Relaxed surfaces of Ti2MnNiSi2 (Pmn21)

Miller indices refer to the conventional cell with roughly a = 3.6 Å, b = 6.1 Å, c = 7.1 Å. A slab's termination, or an adsorbate's site, needn't be the most stable one. Unless it was free, the lattice is the bulk crystal's, which may come from another functional.

A (011) slab (6 Mn, 6 Ni, 12 Si and 12 Ti atoms, net moment 2.2 μB), relaxed in r2SCAN+rVV10 with the first 12 atoms held:
36
Lattice="3.6393 0 0 0 9.4498 0 0 0 27.3979" pbc="T T F"
Si 0 2.058 12.019
Ti 1.82 3.898 12.028
Ti 0 8.872 12.318
Ni 1.82 6.721 12.718
Si 0 5.351 13.154
Mn 1.82 1.354 13.302
Ni 0 3.173 14.092
Si 1.82 8.598 14.138
Mn 0 7.223 14.637
Ti 1.82 5.15 15.075
Ti 0 0.604 15.283
Si 1.82 2.533 15.379
Si 0 7.568 7.283
Ti 1.82 9.321 7.536
Ti 0 4.864 7.779
Ni 1.82 2.761 8.26
Si 0 1.428 8.386
Mn 1.82 6.797 8.541
Ni 0 8.626 9.423
Si 1.82 4.659 9.52
Mn 0 3.261 10
Ti 1.82 1.151 10.408
Ti 0 6.087 10.633
Si 1.82 7.987 10.673
Si 0 6.018 16.689
Ti 1.82 7.89 16.693
Ti 0 3.392 17.008
Ni 1.82 1.286 17.394
Si 0 9.372 17.804
Mn 1.82 5.355 18.03
Ni 0 7.205 18.7
Si 1.82 3.117 18.912
Mn 0 1.718 19.442
Ti 1.82 9.154 19.612
Ti 0 4.762 19.769
Si 1.82 6.659 20.066

A (120) slab (10 Mn, 10 Ni, 20 Si and 20 Ti atoms), relaxed in r2SCAN+rVV10:
60
Lattice="7.1759 0 0 0 9.5281 0 0 0 25.4848" pbc="T T F"
Si 6.266 7 7.276
Si 4.531 2.297 7.364
Ti 4.898 9.296 7.707
Ti 5.892 4.488 7.755
Mn 3.961 6.393 7.803
Mn 0.446 8.889 7.94
Ni 6.69 1.822 8.094
Ni 3.244 3.945 8.297
Si 0.976 3.583 8.477
Ti 2.372 1.367 8.588
Ti 1.242 6.126 8.55
Si 2.676 8.272 8.586
Si 6.306 0.26 9.748
Si 4.494 5.057 9.814
Ti 5.909 7.253 9.925
Ti 4.866 2.455 10.002
Ni 6.779 4.527 10.276
Mn 4.043 9.28 10.27
Mn 0.482 2.063 10.424
Ni 3.154 6.808 10.485
Ti 2.291 4.066 10.846
Ti 1.323 8.842 10.816
Si 2.692 1.496 11.101
Si 0.892 6.309 11.053
Si 6.289 3.068 12.065
Si 4.501 7.801 12.107
Ti 5.906 0.507 12.268
Ti 4.884 5.247 12.31
Mn 4.064 2.568 12.65
Ni 6.761 7.338 12.644
Ni 3.173 0.017 12.841
Mn 0.476 4.787 12.835
Ti 1.296 2.108 13.175
Ti 2.318 6.848 13.216
Si 2.701 4.287 13.42
Si 0.913 9.082 13.377
Si 4.48 1.046 14.432
Si 6.28 5.859 14.384
Ti 5.879 3.289 14.639
Ti 4.911 8.041 14.669
Ni 6.742 0.547 15
Mn 4.07 5.292 15.061
Ni 3.191 2.828 15.209
Mn 0.455 7.603 15.215
Ti 1.278 4.9 15.483
Ti 2.321 0.102 15.56
Si 0.906 2.298 15.67
Si 2.718 7.095 15.737
Ti 4.83 1.229 16.935
Ti 5.961 5.988 16.897
Si 6.264 8.611 16.899
Si 4.564 3.772 17.008
Ni 6.832 3.41 17.189
Ni 3.103 5.534 17.391
Mn 4.034 7.994 17.544
Mn 0.374 0.961 17.681
Ti 2.304 2.867 17.73
Ti 1.31 7.588 17.778
Si 0.944 5.058 18.121
Si 2.678 0.355 18.209

A (112) slab (10 Mn, 10 Ni, 20 Si and 20 Ti atoms, net moment 0.7 μB), relaxed in r2SCAN+rVV10 with the first 19 atoms held:
60
Lattice="7.1449 0 0 -3.4375 9.5251 0 0 0 25.4317" pbc="T T F"
Si 4.242 1.68 10.862
Si 3.511 8.824 10.909
Ni 2.101 6.986 11.003
Si 0.854 2.984 12.144
Mn -0.361 7.206 12.069
Si -1.732 5.318 12.15
Ti 2.923 4.626 12.397
Ti 1.441 9.296 12.502
Ni 0.41 0.769 12.669
Mn 2.871 1.855 12.744
Ti 5.522 2.837 12.877
Ti 4.133 7.471 13.024
Si -1.049 9.146 13.221
Si 1.657 6.765 13.269
Ni 0.247 4.926 13.363
Mn 4.93 5.147 14.428
Si 6.145 0.924 14.503
Si 3.559 3.259 14.51
Ti 1.07 2.566 14.756
Mn -0.38 1.655 7.228
Si 1.837 9.307 7.259
Si 4.565 7.124 7.426
Ti -0.576 8.708 7.822
Mn -0.482 5.982 7.88
Ti 1.476 3.912 7.967
Ni 4.098 4.99 8.095
Ti 2.117 6.913 8.24
Ti 4.113 1.978 8.345
Si -1.096 3.712 8.252
Si 1.658 1.381 8.512
Ni -3.243 9.037 8.583
Mn 1.513 9.292 9.656
Si 0.131 7.373 9.809
Si 2.698 5.045 9.87
Ti -0.42 1.841 10.131
Ti -2.371 6.703 10.071
Ni 2.263 2.816 10.314
Mn 4.777 3.911 10.308
Ti 0.201 4.854 10.469
Ti 2.264 0.005 10.648
Ti -0.388 7.248 14.875
Ni 2.262 8.234 15.022
Mn -2.389 9.342 15.152
Ti 3.653 0.765 15.267
Ti 2.297 5.428 15.387
Si -0.203 4.681 15.56
Si 4.245 7.103 15.589
Ni 5.532 2.848 15.685
Mn 3.146 3.153 16.875
Si 0.979 8.324 16.95
Ti 6.38 0.588 17.015
Si 1.68 1.275 17.033
Ti 4.96 5.192 17.165
Ni 0.445 6.138 17.243
Ti -1.5 8.292 17.438
Ti 0.469 3.474 17.62
Ni 3.849 0.874 17.729
Mn 3.049 7.331 17.673
Si 5.231 2.701 18.023
Si 2.407 5.083 18.03

A (010) slab (4 Mn, 4 Ni, 8 Si and 8 Ti atoms), relaxed in r2SCAN+rVV10 with the first 9 atoms held:
24
Lattice="3.6393 0 0 0 7.1759 0 0 0 26.2302" pbc="T T F"
Ni 0 3.994 11.466
Si 1.82 2.671 12.027
Si 0 6.258 12.171
Ni 1.82 0.406 12.732
Ti 1.82 4.855 13.499
Ti 0 2.299 13.827
Mn 0 6.715 14.515
Si 1.82 0.908 15.031
Si 0 4.496 15.315
Ti 1.82 4.918 7.478
Ti 0 2.441 7.817
Mn 0 6.658 8.26
Si 1.82 0.865 8.794
Si 0 4.526 9.246
Mn 1.82 3.101 9.624
Ti 1.82 5.915 10.395
Ti 0 1.252 10.684
Mn 1.82 3.121 15.834
Ti 1.82 5.863 16.565
Ti 0 1.303 16.919
Ni 0 3.998 17.546
Si 1.82 2.754 18.198
Si 0 6.164 18.409
Ni 1.82 0.396 18.523

A (103) slab (12 Mn, 12 Ni, 24 Si and 24 Ti atoms), relaxed in r2SCAN+rVV10 with the first 24 atoms held:
72
Lattice="6.1486 0 0 0 13.0651 0 0 0 25.5567" pbc="T T F"
Ti 1.346 3.128 11.348
Ti 4.803 9.661 11.348
Si 0.142 5.413 11.511
Si 6.007 11.946 11.511
Mn 5.491 1.153 11.656
Mn 0.658 7.686 11.656
Ni 2.441 5.689 11.931
Ni 3.707 12.222 11.931
Si 3.146 1.404 12.037
Si 3.002 7.936 12.037
Ti 4.474 3.695 12.21
Ti 1.675 10.228 12.21
Ti 1.346 0.087 13.347
Ti 4.803 6.62 13.347
Si 0.142 2.372 13.51
Si 6.007 8.905 13.51
Mn 0.658 4.645 13.655
Mn 5.491 11.177 13.655
Ni 2.441 2.648 13.929
Ni 3.707 9.18 13.929
Si 3.002 4.895 14.036
Si 3.146 11.428 14.036
Ti 4.474 0.654 14.209
Ti 1.675 7.186 14.209
Si 6.096 4.944 7.348
Si 0.053 11.476 7.348
Mn 0.593 0.74 7.497
Mn 5.556 7.272 7.497
Ti 4.62 2.918 7.626
Ti 1.527 9.449 7.625
Si 2.984 1.027 8.002
Si 3.164 7.56 8.002
Ni 3.869 5.371 8.082
Ni 2.28 11.903 8.081
Ti 1.66 3.266 8.3
Ti 4.488 9.799 8.299
Ti 1.389 6.138 9.285
Ti 4.76 12.67 9.286
Si 6.008 1.901 9.502
Si 0.14 8.434 9.502
Mn 5.545 4.205 9.646
Mn 0.604 10.738 9.645
Ni 3.707 2.201 9.98
Si 3.174 4.435 10.039
Ni 2.442 8.734 9.98
Si 2.975 10.967 10.039
Ti 1.686 0.22 10.239
Ti 4.463 6.752 10.239
Ti 4.83 3.578 15.361
Ti 1.319 10.11 15.361
Si 6.01 5.879 15.549
Si 0.138 12.412 15.549
Mn 0.631 1.649 15.699
Mn 5.517 8.182 15.699
Si 2.989 1.844 15.938
Ni 3.708 6.116 15.904
Si 3.16 8.377 15.938
Ni 2.441 12.649 15.904
Ti 1.682 4.183 16.277
Ti 4.467 10.715 16.277
Ti 4.792 0.675 17.253
Ti 1.356 7.208 17.253
Ni 3.72 3.256 17.63
Ni 2.429 9.788 17.63
Si 6.005 2.857 17.706
Si 0.143 9.39 17.706
Mn 5.505 5.208 17.847
Mn 0.644 11.741 17.847
Ti 1.743 1.178 18.016
Ti 4.406 7.711 18.016
Si 3.063 5.425 18.112
Si 3.086 11.957 18.113

A (111) slab (8 Mn, 8 Ni, 16 Si and 16 Ti atoms, net moment 1.7 μB), relaxed in r2SCAN+rVV10 with the first 18 atoms held:
48
Lattice="7.1449 0 0 1.8537 7.8295 0 0 0 25.9647" pbc="T T F"
Si 5.413 7.752 10.867
Ti 2.279 2.238 11.051
Ti 2.923 7.166 11.31
Si 6.948 1.638 11.497
Si 7.999 5.524 11.565
Ni 7.392 7.743 12.141
Ti 5.522 5.604 12.308
Mn 2.871 4.628 12.477
Ni 7.555 3.57 12.732
Ti 4.879 2.568 12.874
Mn 3.077 0.445 13.091
Si 2.389 2.642 13.605
Si 3.559 6.499 13.737
Ti 0.426 0.985 13.922
Ti 8.215 5.913 14.181
Si 5.094 0.386 14.368
Si 6.145 4.271 14.435
Ni 5.539 6.49 15.012
Mn 6.78 2.995 7.325
Si 6.019 5.218 7.813
Si 5.35 1.121 7.897
Ti 4.148 3.449 8.273
Ti 2.89 0.56 8.547
Si 1.681 2.907 8.621
Si 2.681 6.821 8.719
Ni 7.359 1.163 9.221
Ti 7.339 6.831 9.433
Mn 4.681 5.888 9.553
Ni 2.29 4.839 9.851
Ti 6.735 3.833 10.02
Mn 4.953 1.708 10.175
Si 4.259 3.904 10.754
Ti 3.656 4.353 15.201
Mn 1.068 3.456 15.36
Ni 5.659 2.326 15.601
Ti 3.065 1.317 15.78
Mn 3.152 7.086 15.965
Si 0.518 1.486 16.429
Ti 7.624 7.639 16.735
Si 1.701 5.392 16.786
Ti 6.457 4.593 16.954
Si 5.29 6.833 17.308
Si 4.412 3.116 17.45
Ni 3.768 5.255 17.664
Ti 1.87 3.07 17.866
Ni 3.822 1.081 18.103
Ti 1.383 0.136 18.303
Mn 6.327 1.96 18.472

A (110) slab (8 Mn, 8 Ni, 16 Si and 16 Ti atoms), relaxed in r2SCAN+rVV10:
48
Lattice="7.1449 0 0 0 7.1759 0 0 0 27.0324" pbc="T T F"
Mn 4.533 0.512 7.588
Ti 3.974 4.807 7.634
Si 1.544 4.488 7.952
Si 5.469 2.769 8.069
Ni 2.268 6.645 8.497
Ti 2.87 2.375 8.848
Ti 6.7 5.827 8.955
Ni 0.237 3.196 9.315
Si 0.764 0.91 9.466
Si 4.29 6.329 9.59
Mn 4.914 4.071 9.937
Ti 5.529 1.336 10.3
Ti 2.286 4.861 10.486
Mn 2.819 0.488 10.805
Si 6.926 4.49 11.163
Si 3.565 2.698 11.267
Ni 0.426 6.765 11.454
Ti 1.063 2.287 11.852
Ti 4.882 5.901 12.04
Ni 5.534 3.168 12.426
Si 2.396 6.278 12.661
Si 6.152 0.903 12.76
Mn 3.069 4.059 13.081
Ti 3.663 1.289 13.419
Ti 0.431 4.877 13.614
Mn 1.025 0.471 13.952
Si 5.087 4.491 14.272
Si 1.699 2.69 14.372
Ni 5.705 6.756 14.607
Ti 6.357 2.313 14.993
Ti 3.031 5.875 15.181
Ni 3.669 3.176 15.578
Si 0.529 6.286 15.766
Si 4.314 0.902 15.87
Mn 1.275 4.076 16.227
Ti 1.808 1.273 16.547
Ti 5.71 4.924 16.733
Mn 6.325 0.483 17.097
Si 6.949 2.741 17.443
Si 3.33 4.498 17.567
Ni 3.857 6.784 17.718
Ti 4.539 2.24 18.077
Ti 1.225 5.963 18.185
Ni 1.826 3.057 18.536
Si 5.77 6.356 18.964
Si 2.551 0.901 19.08
Ti 0.121 1.219 19.399
Mn 6.708 4.1 19.445

A (102) slab (10 Mn, 10 Ni, 20 Si and 20 Ti atoms, net moment 1 μB), relaxed in r2SCAN+rVV10 with the first 24 atoms held:
60
Lattice="6.1486 0 0 0 10.2212 0 0 0 26.8577" pbc="T T F"
Mn 0.658 1.547 11.183
Ti 1.675 4.148 11.229
Si 3.002 1.867 11.507
Si 0.142 9.511 11.485
Ti 1.346 7.238 11.772
Ni 2.441 9.864 11.843
Mn 5.491 5.362 12.46
Ti 4.474 7.963 12.507
Si 6.007 3.105 12.763
Si 3.146 5.682 12.785
Ti 4.803 0.832 13.049
Ni 3.707 3.457 13.12
Mn 0.658 9.176 13.738
Ti 1.675 1.556 13.784
Si 0.142 6.92 14.04
Si 3.002 9.497 14.062
Ti 1.346 4.647 14.327
Ni 2.441 7.272 14.398
Mn 5.491 2.77 15.015
Ti 4.474 5.371 15.062
Si 6.007 0.513 15.318
Si 3.146 3.09 15.34
Ti 4.803 8.462 15.604
Ni 3.707 0.866 15.675
Mn 5.442 0.266 7.26
Si 6.027 8.163 7.52
Si 3.074 0.677 7.694
Ti 4.41 2.869 7.659
Ti 4.745 6.02 8.055
Ni 3.784 8.727 8.161
Mn 0.586 4.184 8.401
Ti 1.693 6.77 8.743
Si 0.235 1.855 8.844
Si 2.946 4.516 8.959
Ti 1.354 9.729 9.203
Ni 2.451 2.269 9.306
Mn 5.51 7.951 9.883
Ti 4.482 0.351 9.992
Si 6.032 5.682 10.208
Si 3.164 8.258 10.274
Ti 4.799 3.406 10.473
Ni 3.723 6.044 10.59
Mn 0.599 6.627 16.329
Ti 1.658 9.191 16.362
Si 2.972 6.871 16.522
Si 0.133 4.341 16.625
Ti 1.346 2.043 16.907
Ni 2.415 4.667 16.92
Mn 5.544 0.219 17.615
Ti 4.431 2.877 17.65
Si 3.256 0.503 17.895
Ti 4.745 5.93 18.045
Si 5.922 8.17 18.069
Ni 3.612 8.477 18.074
Ti 1.752 6.655 18.697
Mn 0.571 4.128 19.037
Ni 2.305 2.227 19.134
Si 3.019 4.429 19.232
Ti 1.292 9.901 19.152
Si 6.143 1.805 19.257

A (021) slab (8 Mn, 8 Ni, 16 Si and 16 Ti atoms, net moment 1.9 μB), relaxed in r2SCAN+rVV10 with the first 20 atoms held:
48
Lattice="3.6393 0 0 0 15.6134 0 0 0 25.1586" pbc="T T F"
Ni 0 0.458 10.425
Ti 0 6.426 10.437
Ti 0 13.263 10.794
Si 0 9.031 10.94
Ti 1.82 10.784 11.499
Si 1.82 15.076 11.462
Ti 1.82 2.05 11.955
Mn 1.82 7.976 11.953
Si 1.82 5.621 12.092
Mn 0 4.16 12.157
Si 0 11.834 13.007
Ni 1.82 13.272 13.002
Ni 0 9.475 13.251
Ti 0 15.444 13.263
Ti 0 6.667 13.62
Si 0 2.435 13.766
Ti 1.82 4.188 14.324
Si 1.82 8.48 14.288
Mn 1.82 1.38 14.779
Ti 1.82 11.068 14.78
Si 0 9.447 7.343
Ni 1.82 10.809 7.586
Ti 0 13.006 7.704
Ni 0 7.157 7.936
Si 0 0.147 8.066
Ti 0 4.176 8.119
Si 1.82 5.928 8.494
Ti 1.82 1.808 8.766
Mn 1.82 14.627 9.009
Ti 1.82 8.622 9.097
Si 1.82 12.274 9.317
Mn 0 10.785 9.358
Si 0 2.792 10.231
Ni 1.82 4.256 10.182
Si 1.82 14.649 14.87
Mn 0 13.177 15.081
Si 0 5.239 15.831
Ni 1.82 6.63 15.769
Ni 0 2.883 16.042
Ti 0 8.718 16.132
Ti 0 0.159 16.292
Si 0 11.384 16.673
Ti 1.82 13.247 16.988
Si 1.82 1.914 17.145
Ti 1.82 4.42 17.445
Si 1.82 7.834 17.789
Mn 1.82 10.255 17.751
Mn 0 6.359 18
